Relaxed crystal structures

Th2As3S (P4mm), relaxed in r2SCAN:
{"group": "P4mm", "cell": {"a": 4.055, "c": 8.556}, "sites": [["Th", "1a", 0, 0, 0.274], ["Th", "1b", 0.5, 0.5, 0.7135], ["As", "2c", 0.5, 0, -0.0029], ["As", "1a", 0, 0, 0.6226], ["S", "1b", 0.5, 0.5, 0.357]]}

ThS (P63/mmc), relaxed in r2SCAN:
{"group": "P6_3/mmc", "cell": {"a": 3.973, "c": 13.853}, "sites": [["Th", "2a", 0, 0, 0], ["Th", "2d", "1/3", "2/3", 0.75], ["S", "4f", "1/3", "2/3", 0.1234]]}

Th2AsS (P63/mmc), relaxed in r2SCAN:
{"group": "P6_3/mmc", "cell": {"a": 4.113, "c": 13.993}, "sites": [["S", "2a", 0, 0, 0], ["As", "2d", "1/3", "2/3", 0.75], ["Th", "4f", "1/3", "2/3", 0.1141]]}

Th2S (R-3m), relaxed in r2SCAN:
{"group": "R-3m", "cell": {"a": 3.763, "c": 20.815}, "sites": [["Th", "6c", 0, 0, 0.2398], ["S", "3a", 0, 0, 0]]}

ThS (P63/mmc), relaxed in PBEsol:
{"group": "P6_3/mmc", "cell": {"a": 3.843, "c": 7.146}, "sites": [["Th", "2c", "1/3", "2/3", 0.25], ["S", "2a", 0, 0, 0]]}

Th2AsS (P4/mmm), relaxed in r2SCAN:
{"group": "P4/mmm", "cell": {"a": 4.157, "c": 5.876}, "sites": [["Th", "1a", 0, 0, 0], ["Th", "1d", 0.5, 0.5, 0.5], ["S", "1c", 0.5, 0.5, 0], ["As", "1b", 0, 0, 0.5]]}
